Relaxed surfaces of Ba3Sn5 (Cmcm)

Miller indices refer to the conventional cell with roughly a = 11.0 Å, b = 9.0 Å, c = 11.2 Å. A slab's termination, or an adsorbate's site, needn't be the most stable one. Unless it was free, the lattice is the bulk crystal's, which may come from another functional.

A (111) slab (12 Ba and 20 Sn atoms), relaxed in r2SCAN:
32
Lattice="7.1902 0 0 1.403 13.2615 0 0 0 26.5571" pbc="T T F"
Ba 4.987 3.832 8.212
Sn 1.419 3.323 8.745
Ba 1.102 6.971 8.721
Sn 6.905 0.83 8.847
Sn 3.24 9.8 9.057
Ba 4.656 13.119 9.121
Sn 4.665 7.096 9.418
Sn 6.182 9.679 9.465
Sn 6.965 4.469 11.095
Sn 1.16 1.726 11.347
Sn 5.359 1.855 11.269
Ba 8.327 11.603 11.508
Sn 2.949 8.178 11.609
Sn 4.659 10.651 11.791
Ba 3.266 4.65 12.074
Ba 6.649 7.562 12.708
Ba 3.523 0.211 13.849
Ba 6.905 3.123 14.483
Sn 6.915 10.384 14.766
Sn 1.435 12.857 14.948
Ba 3.247 9.431 15.049
Sn 1.822 6.047 15.21
Sn 4.812 5.918 15.288
Sn 3.206 3.304 15.462
Sn 5.507 0.677 17.139
Sn 5.393 11.355 17.092
Ba 6.919 7.916 17.436
Sn 8.335 11.235 17.5
Sn 3.266 6.943 17.71
Ba 1.879 0.802 17.836
Sn 1.562 4.45 17.812
Ba 5.184 3.941 18.345

A (110) slab (12 Ba and 20 Sn atoms), relaxed in r2SCAN:
32
Lattice="7.1902 0 0 0 11.231 0 0 0 29.1402" pbc="T T F"
Sn 3.279 2.808 7.798
Sn 6.159 2.808 8.316
Ba 1.098 0.19 9.055
Ba 1.098 5.426 9.055
Sn 4.637 0.673 9.616
Sn 4.637 4.942 9.616
Ba 4.902 8.423 10.238
Sn 2.937 2.808 10.829
Sn 1.382 8.423 10.991
Ba 6.622 2.808 12.176
Sn 6.928 6.284 12.406
Sn 6.928 10.562 12.406
Ba 3.246 0.01 13.131
Ba 3.246 5.605 13.131
Sn 5.36 8.423 13.913
Sn 1.148 8.423 14.094
Sn 1.833 2.808 15.046
Sn 4.812 2.808 15.227
Ba 6.925 5.626 16.01
Ba 6.925 11.221 16.01
Sn 3.244 0.669 16.734
Sn 3.244 4.947 16.734
Ba 3.55 8.423 16.964
Sn 1.599 2.808 18.149
Sn 0.044 8.423 18.311
Ba 5.27 2.808 18.903
Sn 5.534 6.289 19.524
Sn 5.534 10.558 19.524
Ba 1.883 5.805 20.085
Ba 1.883 11.041 20.085
Sn 4.012 8.423 20.825
Sn 6.892 8.423 21.342

A (221) slab (24 Ba and 40 Sn atoms), relaxed in r2SCAN:
64
Lattice="7.1902 0 0 1.403 23.5431 0 0 0 30.2097" pbc="T T F"
Sn 3.298 1.482 7.815
Sn 6.176 1.302 8.3
Ba 2.542 22.141 8.27
Ba 6.391 18.974 8.581
Sn 6.076 22.424 8.947
Sn 2.824 18.644 9.235
Ba 1.116 3.612 9.766
Sn 1.121 16.27 9.97
Sn 4.659 2.996 10.154
Ba 4.66 15.41 10.529
Sn 2.959 0.593 10.704
Sn 3.218 12.047 10.971
Sn 8.355 20.388 11.199
Ba 1.044 9.388 11.534
Sn 6.086 12.24 11.681
Ba 4.919 6.148 11.774
Ba 6.64 0.214 12.004
Sn 4.63 9.671 12.134
Sn 6.774 17.896 12.061
Ba 4.663 20.806 12.114
Sn 2.551 17.802 12.152
Sn 1.4 5.911 12.477
Ba 1.217 14.522 13.114
Sn 6.949 3.462 13.22
Ba 3.26 2.599 13.72
Sn 4.814 13.805 13.844
Sn 3.013 11.376 13.934
Sn 6.954 7.505 14.478
Sn 3.22 22.918 14.746
Ba 8.306 19.923 14.875
Sn 6.212 22.86 14.908
Ba 4.909 17.04 14.962
Ba 6.666 10.881 15.248
Sn 5.362 5.062 15.301
Ba 3.269 7.998 15.335
Sn 1.164 5.004 15.464
Sn 4.62 20.416 15.731
Sn 1.371 16.546 16.276
Sn 6.76 14.116 16.366
Ba 6.912 1.779 16.49
Sn 3.222 0.917 16.99
Ba 3.167 13.399 17.096
Sn 2.984 22.01 17.733
Ba 6.911 7.115 18.096
Sn 4.801 10.025 18.149
Sn 1.833 10.119 18.058
Sn 6.945 18.25 18.076
Ba 3.532 4.164 18.206
Ba 6.656 21.773 18.436
Sn 5.488 15.681 18.529
Ba 3.34 18.534 18.676
Sn 3.219 7.533 19.011
Sn 1.166 15.875 19.238
Sn 7.212 3.786 19.506
Ba 6.914 12.512 19.681
Sn 5.512 1.382 20.055
Sn 3.263 11.651 20.24
Ba 1.865 0.767 20.444
Sn 1.56 9.277 20.975
Sn 5.498 5.497 21.263
Ba 5.183 8.948 21.628
Sn 3.995 3.076 21.91
Ba 1.843 5.78 21.94
Sn 6.873 2.896 22.395

A (100) slab (12 Ba and 20 Sn atoms), relaxed in r2SCAN:
32
Lattice="9.1226 0 0 0 11.231 0 0 0 25.925" pbc="T T F"
Ba 0 0 8.145
Sn 2.575 2.808 8.07
Ba 0 5.616 8.145
Sn 6.547 8.423 8.07
Sn 2.819 0.701 10.174
Sn 0.42 2.808 10.191
Ba 5.81 2.808 10.201
Sn 2.819 4.914 10.174
Sn 6.303 6.317 10.174
Ba 3.313 8.423 10.201
Sn 8.702 8.423 10.191
Sn 6.303 10.53 10.174
Sn 2.512 2.808 12.347
Sn 6.61 8.423 12.347
Ba 0 0 12.519
Ba 0 5.616 12.519
Ba 4.561 0 13.406
Ba 4.561 5.616 13.406
Sn 7.073 2.808 13.578
Sn 2.049 8.423 13.578
Ba 1.249 2.808 15.724
Sn 4.982 2.808 15.734
Sn 4.141 8.423 15.734
Ba 7.874 8.423 15.724
Sn 7.381 0.701 15.751
Sn 7.381 4.914 15.751
Sn 1.742 6.317 15.751
Sn 1.742 10.53 15.751
Ba 4.561 0 17.78
Ba 4.561 5.616 17.78
Sn 7.137 2.808 17.855
Sn 1.986 8.423 17.855
